Relaxed point defects in Pb3Pt2Sn5O20 (Cmmm)

Each is one defect in a periodic cell, named by the atoms that it adds and removes. Nearby atoms may have rearranged, and its site needn't be the most stable one. Unless it was free, the lattice is the bulk crystal's, which may come from another functional.

Sn in place of one O atom (O79Pb12Pt8Sn21, charge +2), loosely relaxed in r2SCAN:
120
Lattice="6.7456 -6.7631 0 -6.7456 -6.7631 0 0 0 -16.3154" pbc="T T T"
O 3.553 -7.89 -16.312
O 0.06 -2.229 -16.135
O -3.511 -7.823 -16.049
Sn -2.861 -5.986 -14.776
Sn -0.104 -3.659 -14.653
O -2.064 -10.292 -14.57
Sn 0.004 -10.166 -14.646
O 2.071 -10.044 -14.611
O 1.392 -6.885 -14.564
O -1.136 -6.812 -14.629
Sn 3.426 -6.693 -14.614
O 5.45 -6.591 -14.583
O -2.162 -3.862 -14.618
O 2.023 -3.235 -14.559
Sn -5.037 -7.947 -14.496
O 0.147 -11.513 -13.067
O -0.073 -8.851 -13.065
O -3.438 -8.119 -13.146
O 3.532 -8.105 -13.065
O -0.076 -2.145 -13.149
Pt 3.34 -10.12 -13.046
Pt 0.063 -6.847 -13.046
Pt 6.707 -6.783 -13.03
O -3.585 -5.387 -13.013
O 3.258 -5.419 -13.007
O 0.104 -4.823 -13.021
Pt 3.378 -3.421 -13.04
O -1.338 -6.762 -11.603
O -2.07 -3.478 -11.562
O -2.068 -10.242 -11.549
Sn 0.006 -10.185 -11.464
O 2.076 -9.918 -11.545
O -5.458 -6.933 -11.517
O 1.294 -6.913 -11.507
Sn -3.409 -6.828 -11.46
O 2.062 -3.298 -11.545
Sn 3.344 -6.794 -11.414
O 5.331 -6.538 -11.415
Sn -0.001 -3.413 -11.449
O -3.447 -5.531 -9.862
O 0.145 -11.4 -9.824
O -0.12 -8.917 -9.837
O -3.284 -8.041 -9.82
O 3.438 -8.031 -9.777
Pb -0.057 -6.791 -9.813
Pb 6.69 -6.774 -9.815
O 3.168 -5.52 -9.79
O 0.048 -4.66 -9.827
Pb -3.367 -3.393 -9.812
Pb 3.373 -3.413 -9.805
O -0.105 -2.157 -9.834
O -2.017 -10.269 -8.153
Sn 0.003 -10.149 -8.159
O 2.02 -10.047 -8.158
O -5.417 -6.864 -8.174
O 1.311 -6.888 -8.151
Sn -3.403 -6.759 -8.163
O -2.02 -3.494 -8.152
O 2.005 -3.268 -8.158
Sn 3.33 -6.761 -8.136
O -1.387 -6.66 -8.149
O 5.353 -6.644 -8.142
Sn -0.007 -3.391 -8.146
O 0.101 -11.389 -6.495
Pb -3.385 -10.128 -6.484
Pb 3.373 -10.129 -6.483
O -0.104 -8.89 -6.5
O -3.297 -7.997 -6.498
O 3.437 -7.997 -6.477
Pb -0.017 -6.754 -6.477
Pb 6.722 -6.761 -6.494
O -3.476 -5.497 -6.511
O 3.237 -5.496 -6.49
O 0.081 -4.623 -6.478
O -0.098 -2.131 -6.489
Sn -0.002 -10.132 -4.867
Sn -3.383 -6.728 -4.867
Sn 3.356 -6.732 -4.85
O -2.077 -10.236 -4.773
O 2.075 -10.017 -4.766
O -5.436 -6.871 -4.791
O 1.287 -6.833 -4.753
O -1.325 -6.63 -4.759
O 5.422 -6.618 -4.782
O -2.053 -3.463 -4.768
Sn 0 -3.37 -4.83
O 2.056 -3.253 -4.759
Pt 0.013 -13.505 -3.293
O 0.125 -11.472 -3.285
Pt -3.379 -10.108 -3.265
Pt 3.395 -10.087 -3.269
O -0.124 -8.777 -3.289
O -3.261 -8.087 -3.281
O 3.495 -8.06 -3.264
Pt -0.027 -6.752 -3.254
O -3.454 -5.368 -3.279
O 3.243 -5.364 -3.274
O 0.085 -4.708 -3.217
O -0.087 -2.013 -3.247
O -2.037 -10.22 -1.778
O 2.039 -9.91 -1.798
O -5.418 -6.883 -1.796
O 1.359 -6.894 -1.796
O 5.419 -6.571 -1.801
Sn 0.011 -10.117 -1.725
Sn -3.386 -6.735 -1.737
O -1.327 -6.738 -1.667
Sn 3.391 -6.679 -1.711
O -2.04 -3.35 -1.705
Sn 0.029 -3.351 -1.657
O 2.098 -3.205 -1.691
O -3.515 -5.346 -0.198
Pb 3.276 -9.951 -0.096
Pb 0.186 -6.846 -0.064
Pb 6.66 -6.679 -0.106
O 0.129 -11.311 -0.031
Pb -3.234 -10.102 -0.039
O -0.12 -8.919 -0.007
O 3.253 -5.467 0.001
O 0.032 -4.722 -0.049

Sn in place of one O atom (O79Pb12Pt8Sn21, charge +4), loosely relaxed in r2SCAN:
120
Lattice="6.7456 -6.7631 0 -6.7456 -6.7631 0 0 0 -16.3154" pbc="T T T"
Sn -0.007 -10.163 -14.677
Sn 3.35 -6.755 -14.68
Sn -3.389 -6.749 -14.666
Sn -0.01 -3.407 -14.662
O -2.084 -10.273 -14.603
O 2.073 -10.027 -14.585
O -5.446 -6.915 -14.592
O 1.274 -6.882 -14.581
O -1.33 -6.638 -14.587
O 5.431 -6.637 -14.604
O -2.068 -3.521 -14.593
O 2.05 -3.255 -14.585
O 0.133 -11.507 -13.092
O -0.141 -8.81 -13.099
O -3.279 -8.112 -13.072
O 3.502 -8.105 -13.097
Pt -0.039 -6.783 -13.084
O -3.5 -5.416 -13.059
O 3.227 -5.406 -13.097
O 0.099 -4.742 -13.058
Pt -3.36 -3.373 -13.088
Pt 3.362 -3.379 -13.097
O -0.12 -2.047 -13.065
Pt -0.005 -0.013 -13.104
O -2.022 -10.284 -11.611
O 2.049 -9.949 -11.596
O 1.323 -6.944 -11.599
Sn 3.342 -6.75 -11.551
O 5.378 -6.597 -11.634
Sn 0.025 -10.151 -11.542
O -5.479 -6.927 -11.537
Sn -3.413 -6.782 -11.515
O -1.352 -6.726 -11.497
O -2.039 -3.457 -11.524
Sn 0.031 -3.391 -11.504
O 2.089 -3.244 -11.521
Pb 6.555 -6.706 -9.951
Pb -3.23 -10.184 -9.909
Pb 3.311 -10.019 -9.92
Pb 0.108 -6.845 -9.9
O 3.251 -5.516 -9.851
O -3.606 -5.44 -9.912
O 0.088 -4.697 -9.866
O 0.146 -11.392 -9.823
O -0.111 -8.949 -9.838
O 3.611 -7.951 -9.815
O -3.473 -7.963 -9.655
O 0.023 -2.155 -9.662
O -2.01 -10.298 -8.158
Sn 0.028 -10.145 -8.158
O 2.064 -9.999 -8.159
Sn -4.963 -8.032 -8.166
O 1.395 -6.922 -8.158
O -1.17 -6.795 -8.157
Sn 3.377 -6.706 -8.158
O 5.411 -6.553 -8.159
Sn -2.9 -5.988 -8.156
O -2.116 -3.943 -8.158
Sn -0.098 -3.646 -8.158
O 2.003 -3.277 -8.159
O -3.48 -7.957 -6.67
O 0.02 -2.156 -6.654
O 0.15 -11.393 -6.495
O -0.111 -8.949 -6.48
O 3.612 -7.95 -6.502
O 3.252 -5.515 -6.467
Pb -3.232 -10.18 -6.41
Pb 3.31 -10.019 -6.396
Pb 0.11 -6.845 -6.416
Pb 6.558 -6.709 -6.368
O -3.61 -5.438 -6.402
O 0.087 -4.697 -6.449
Sn 0.025 -10.152 -4.776
O -5.48 -6.931 -4.777
Sn -3.415 -6.78 -4.8
O -1.353 -6.724 -4.822
Sn 3.344 -6.747 -4.766
O -2.041 -3.457 -4.79
Sn 0.029 -3.392 -4.811
O 2.088 -3.243 -4.796
O -2.023 -10.283 -4.707
O 2.049 -9.951 -4.718
O 1.325 -6.946 -4.718
O 5.381 -6.596 -4.683
O -3.5 -5.415 -3.256
O 0.099 -4.743 -3.259
O -0.12 -2.047 -3.251
O 0.133 -11.509 -3.225
O -0.142 -8.812 -3.218
O -3.28 -8.112 -3.245
O 3.502 -8.105 -3.221
Pt -0.039 -6.784 -3.236
O 3.227 -5.405 -3.219
Pt -3.359 -3.372 -3.223
Pt 3.361 -3.379 -3.221
Pt -0.006 -0.014 -3.206
O -2.085 -10.274 -1.714
O 2.071 -10.025 -1.73
O -5.445 -6.917 -1.723
O 1.273 -6.884 -1.736
Sn -3.389 -6.749 -1.651
O -1.329 -6.64 -1.73
O 5.43 -6.637 -1.71
O -2.067 -3.522 -1.722
Sn -0.009 -3.407 -1.654
O 2.051 -3.254 -1.732
Sn -0.008 -10.165 -1.639
Sn 3.35 -6.756 -1.637
O 0.111 -11.402 0
Pb 3.369 -10.143 -0.001
O -0.107 -8.917 -0.001
O -3.286 -7.992 0
O 3.451 -8 0
Pb -0.021 -6.777 -0.001
O -3.497 -5.518 0
O 3.235 -5.516 -0.001
O 0.095 -4.639 -0.001
Pb 3.353 -3.367 0
O -0.11 -2.166 0
Pb -0.01 -0.025 -0.001

Sn in place of one O atom (O79Pb12Pt8Sn21, charge +3, atomic moments summing to 0.9 μB), loosely relaxed in r2SCAN:
120
Lattice="6.7456 -6.7631 0 -6.7456 -6.7631 0 0 0 -16.3154" pbc="T T T"
Sn -0.008 -10.161 -14.679
Sn -3.385 -6.762 -14.674
Sn 3.351 -6.771 -14.683
Sn -0.011 -3.406 -14.664
O -2.078 -10.214 -14.61
O 2.064 -10.105 -14.598
O -5.439 -6.848 -14.601
O 1.281 -6.818 -14.592
O -1.33 -6.712 -14.595
O 5.423 -6.713 -14.614
O -2.063 -3.457 -14.605
O 2.047 -3.328 -14.596
O 0.066 -11.515 -13.097
O -0.081 -8.809 -13.104
O -3.328 -8.122 -13.089
O 3.43 -8.114 -13.101
Pt -0.034 -6.781 -13.09
O -3.441 -5.422 -13.079
O 3.29 -5.41 -13.108
O 0.039 -4.744 -13.06
Pt -3.363 -3.382 -13.106
Pt 3.36 -3.385 -13.106
O -0.064 -2.052 -13.076
Pt -0.008 -0.021 -13.119
O -2.028 -10.215 -11.625
O 2.038 -10.023 -11.629
O -5.475 -6.874 -11.562
O 1.314 -6.862 -11.603
Sn 3.339 -6.744 -11.559
O 5.379 -6.698 -11.645
O -2.053 -3.394 -11.554
Sn 0.011 -10.16 -11.547
Sn -3.407 -6.792 -11.536
O -1.337 -6.766 -11.524
Sn 0.016 -3.393 -11.503
O 2.073 -3.32 -11.548
O -3.523 -5.421 -9.973
Pb -3.245 -10.18 -9.926
Pb 3.288 -9.997 -9.947
Pb 0.087 -6.837 -9.894
Pb 6.563 -6.74 -9.947
O 3.299 -5.508 -9.855
O 0.081 -11.402 -9.835
O -0.027 -8.955 -9.841
O -3.449 -8.01 -9.77
O 3.523 -7.931 -9.826
O 0.051 -4.683 -9.839
O -0.012 -2.161 -9.724
O -2.017 -10.235 -8.158
Sn 0.015 -10.162 -8.158
O 2.059 -10.157 -8.158
Sn -4.78 -7.893 -8.161
O 1.385 -6.862 -8.158
O -1.223 -6.848 -8.158
Sn 3.37 -6.688 -8.158
O 5.393 -6.641 -8.157
Sn -2.844 -5.8 -8.157
O -2.101 -3.839 -8.157
Sn -0.062 -3.559 -8.158
O 2.014 -3.178 -8.159
O -0.014 -2.161 -6.592
O 0.086 -11.404 -6.483
O -0.028 -8.956 -6.475
O -3.45 -8.007 -6.549
O 3.525 -7.931 -6.489
O 3.297 -5.506 -6.461
O 0.053 -4.683 -6.477
Pb -3.247 -10.177 -6.391
Pb 3.287 -9.996 -6.368
Pb 0.087 -6.838 -6.423
Pb 6.56 -6.742 -6.366
O -3.523 -5.419 -6.342
Sn 0.011 -10.162 -4.77
O -5.474 -6.879 -4.755
Sn -3.407 -6.792 -4.781
O -1.337 -6.765 -4.793
Sn 3.337 -6.743 -4.757
O -2.051 -3.397 -4.763
Sn 0.016 -3.393 -4.813
O 2.073 -3.318 -4.769
O -2.028 -10.217 -4.692
O 2.037 -10.019 -4.687
O 1.313 -6.867 -4.714
O 5.376 -6.691 -4.67
O 0.041 -4.745 -3.256
O 0.069 -11.515 -3.218
O -0.084 -8.81 -3.213
O -3.324 -8.122 -3.228
O 3.433 -8.113 -3.214
Pt -0.034 -6.782 -3.225
O -3.443 -5.422 -3.238
O 3.286 -5.41 -3.208
Pt -3.362 -3.382 -3.214
Pt 3.359 -3.385 -3.212
O -0.067 -2.052 -3.239
Pt -0.009 -0.021 -3.202
O -2.078 -10.216 -1.707
O 2.065 -10.103 -1.719
O -5.442 -6.852 -1.716
O 1.281 -6.822 -1.724
O -1.331 -6.71 -1.721
O 5.425 -6.711 -1.702
O -2.064 -3.459 -1.711
Sn -0.011 -3.407 -1.652
O 2.047 -3.326 -1.721
Sn -0.008 -10.16 -1.637
Sn -3.386 -6.762 -1.643
Sn 3.351 -6.771 -1.633
O 0.055 -11.405 -0.001
Pb 3.362 -10.153 0.001
O -0.048 -8.917 0
O -3.335 -8.006 -0.001
O 3.396 -8.015 -0.001
Pb -0.018 -6.778 0
O -3.433 -5.527 -0.001
O 3.292 -5.527 0
O 0.041 -4.64 -0.001
Pb 3.353 -3.384 -0.001
O -0.051 -2.165 -0.001
Pb -0.008 -0.023 0.001
